Relaxed structures: Sb2Te2Se on MoTe2

In the stack, the two sheets are strained by up to about 3% to share a cell.

The stack (Mo4Sb6Se3Te14), relaxed in r2SCAN+rVV10:
27
Lattice="7.1685 0 0 -3.5843 6.2081 0 0 0 28.3741" pbc="T T F"
Te 0.003 2.069 7.015
Te 3.585 2.069 7.015
Te -1.793 5.171 7.015
Te 1.789 5.175 7.015
Mo 3.577 0.003 8.797
Mo 1.8 3.108 8.794
Mo 5.377 3.1 8.796
Mo 3.584 6.204 8.793
Te 0.014 2.067 10.564
Te 3.587 2.071 10.586
Te -1.798 5.165 10.578
Te 1.783 5.182 10.573
Te 2.708 0.179 14.286
Te -0.904 2.244 14.298
Te 2.709 4.295 14.29
Sb 3.895 2.24 16.043
Sb 0.309 4.311 16.049
Sb 0.312 0.168 16.052
Se 5.091 0.166 17.848
Se -2.076 4.316 17.847
Se 1.496 2.238 17.851
Sb 2.699 0.171 19.653
Sb -0.884 2.239 19.652
Sb 2.698 4.309 19.653
Te 0.309 0.17 21.399
Te 3.894 2.24 21.402
Te 0.311 4.308 21.4
